Relaxed structures from a DFT study of gaseous SnH2(NH2); name: amidodihydridotin

They can include metastable forms and fragments. An ion may have rearranged or come apart. Learned potentials proposed many of the starting structures.

The neutral form of SnH2(NH2) (4 H, 1 N and 1 Sn atoms, doublet), relaxed in ωB97X-D3(BJ):
6
pbc="F F F"
Sn -0.787 -0.452 0.493
H -2.059 -0.075 -0.602
H -0.875 0.57 1.875
N 0.901 0.143 -0.466
H 1.756 0.09 0.072
H 1.065 -0.276 -1.372

The cation of SnH2(NH2) (4 H, 1 N and 1 Sn atoms, charge +1, singlet), relaxed in ωB97X-D3(BJ):
6
pbc="F F F"
Sn -0.845 -0.121 0.296
H -1.951 -0.608 -0.857
H -1.09 0.174 1.922
N 0.949 0.134 -0.332
H 1.712 0.421 0.265
H 1.225 0 -1.294

The anion of SnH2(NH2) (4 H, 1 N and 1 Sn atoms, charge -1, singlet), relaxed in ωB97X-D3(BJ):
6
pbc="F F F"
Sn -0.61 -0.568 0.901
H -1.74 -0.698 -0.513
H -1.211 1.077 1.291
N 1.105 0.151 -0.169
H 1.629 -0.645 -0.521
H 0.827 0.683 -0.988
